Relaxed point defects in W3Pt2Ni4 (C2/m)

Each is one defect in a periodic cell, named by the atoms that it adds and removes. Nearby atoms may have rearranged, and its site needn't be the most stable one. Unless it was free, the lattice is the bulk crystal's, which may come from another functional.

One Ni vacancy (Ni31Pt16W24), relaxed in r2SCAN:
71
Lattice="-2.5737 7.511 7.6087 5.1473 0 -15.2174 -10.913 0 7.6326" pbc="T T T"
Ni 2.647 1.881 -11.791
Ni 0.915 0 -11.025
W 3.429 0 -10.171
W 3.413 3.778 -10.166
Pt -2.449 0 -9.309
Pt 1.72 1.881 -9.317
Ni 0.073 0 -8.426
Ni 0.072 3.765 -8.419
W -5.768 0 -7.568
W 2.574 0 -7.607
W -1.593 1.881 -7.6
W 2.566 3.761 -7.604
Ni -3.286 0 -6.787
Ni 0.908 1.88 -6.789
Ni 0.909 5.636 -6.772
Pt -0.74 0 -5.904
Pt -4.905 1.884 -5.867
Pt -0.737 3.752 -5.888
W -6.617 0 -5.015
W -2.444 1.877 -5.037
W -2.441 5.635 -5.035
Ni -4.089 0 -4.168
Ni 0.062 1.874 -4.173
Ni -4.088 3.751 -4.166
Ni 0.073 5.63 -4.182
Ni -1.66 0 -3.429
Ni -5.851 1.884 -3.39
Ni -1.666 3.751 -3.414
W 0.84 0 -2.553
W -3.32 1.874 -2.57
W 0.839 3.733 -2.557
W -3.313 5.635 -2.567
Pt -4.991 0 -1.692
Pt -0.897 1.832 -1.681
Pt -5.023 3.756 -1.698
Pt -0.853 5.63 -1.708
Ni -6.67 1.876 -0.801
Ni -2.502 3.746 -0.811
Ni -6.678 5.634 -0.794
W -4.151 1.864 0.011
W -0.008 3.75 0.005
W -4.167 5.63 0.008
Ni -5.823 0 0.83
Ni -1.664 1.875 0.836
Ni -5.823 3.738 0.826
Ni -1.665 5.631 0.82
Pt -3.29 0 1.685
Pt -7.483 1.876 1.734
Pt -3.311 3.759 1.721
Pt -7.479 5.627 1.741
W -9.196 0 2.595
W -5.015 1.876 2.574
W -9.19 3.752 2.602
W -5.017 5.634 2.572
Ni -6.664 0 3.434
Ni -6.662 3.76 3.442
Ni -2.512 5.637 3.435
Ni -8.418 1.873 4.21
Ni -4.24 3.761 4.195
Ni -8.424 5.627 4.219
W -5.887 1.876 5.042
W -5.893 5.637 5.039
Pt -7.596 3.755 5.911
Pt -3.47 5.679 5.928
Ni -9.251 1.877 6.815
Ni -9.244 5.635 6.808
W -6.725 5.647 7.62
Ni -8.396 3.773 8.435
Pt -10.057 5.635 9.343
W -11.763 3.759 10.211
Ni -10.992 5.638 11.819
